Tetragonal Ag4TiTe4 from first principles

Ag4TiTe4 was modelled from Cu4TiTe4 (I-42m; itself a constructed crystal) by replacing Cu by Ag.

Method
We optimised the atoms and lattice with plane-wave HSE06 in VASP, keeping the symmetry. We then ran SCAN (GPAW) on the result. For comparison we relaxed it with r2SCAN (VASP) and the machine-learned potential PET-OMat-S.

Computing times, on virtual CPUs of a shared Intel Xeon server
Method | k-points | One run
HSE06 (VASP) | 2×2×2 | not given
r2SCAN (VASP) | 6×6×6 | not given
SCAN (GPAW) | 6×6×6 | 16 min on 8 CPUs
revPBE0 (VASP) | 3×3×3 | not given
PET-OMat-S | n/a | under 1 s on 1 CPU
One run is the wall time to compute the 9-atom cell from scratch, at fixed geometry with those k-points, plus any analysis of its bands, orbitals and charges, which differs between methods. Semilocal runs correct the energies, forces and stresses of HSE06 (VASP) and revPBE0 (VASP) for a coarse k-mesh, and a single run's time leaves them out.

Spin-orbit coupling is left out of the properties listed below, though the crystal holds Te. Optical values are for the mean permittivity over polarisations, from direct transitions, broadened by 0.1 eV or more, and lack excitons, local fields and phonons. They have a k-mesh of their own (8×8×8), which can leave them a few per cent off. For HSE06 they come from its own bands, often on a coarser mesh. The onset of absorption is not the band gap. In tests on known crystals, it was typically 23% too low in PBEsol and 8% too low in r2SCAN, but 9% too high with the hybrid HSE06. In tests on transparent crystals, the index at 589 nm was typically 11% too high in PBEsol and 6% too high in r2SCAN, and 3 or 4% off with the hybrid HSE06. The HSE06 k-mesh is coarse, which can put its gap about 0.1 eV off.

Structure
data_Ag4TiTe4
_symmetry_space_group_name_H-M 'I-42m'
_symmetry_Int_Tables_number 121
_cell_length_a 6.492
_cell_length_b 6.492
_cell_length_c 12.718
_cell_angle_alpha 90
_cell_angle_beta 90
_cell_angle_gamma 90
loop_
_atom_site_label
_atom_site_fract_x
_atom_site_fract_y
_atom_site_fract_z
Ti1 0 0 0
Ag1 0 0.5 0
Ag2 0 0 0.253
Te1 0.2375 0.2375 0.121

Properties
Property | HSE06 | r2SCAN | PET-OMat-S | SCAN
Band gap (eV) | 1.61 | 1.13 | n/a | 1.10
Formation energy (eV/atom) | −0.392 | −0.332 | −0.291 | n/a
Volume per atom (Å³) | 29.78 | 29.39 | 30.07 | n/a
Onset of strong absorption (10 per μm), in eV | 2.14 | 1.60 | n/a | n/a
Reflectance at 589 nm (%) | 33.5 | 39.2 | n/a | n/a
Refractive index at 589 nm | 3.70 | 3.45 | n/a | n/a

In HSE06 the gap is indirect. revPBE0 typically makes a semiconductor's gap 0.6 eV too wide. The hybrid revPBE0 in the program VASP disagrees on the band gap, giving 2.32 eV. GAM in the program VASP disagrees on the volume per atom, giving 33.09 Å³.

Stability
At 0 K, PET-OMat-S finds no imaginary vibration in a supercell of 72 atoms.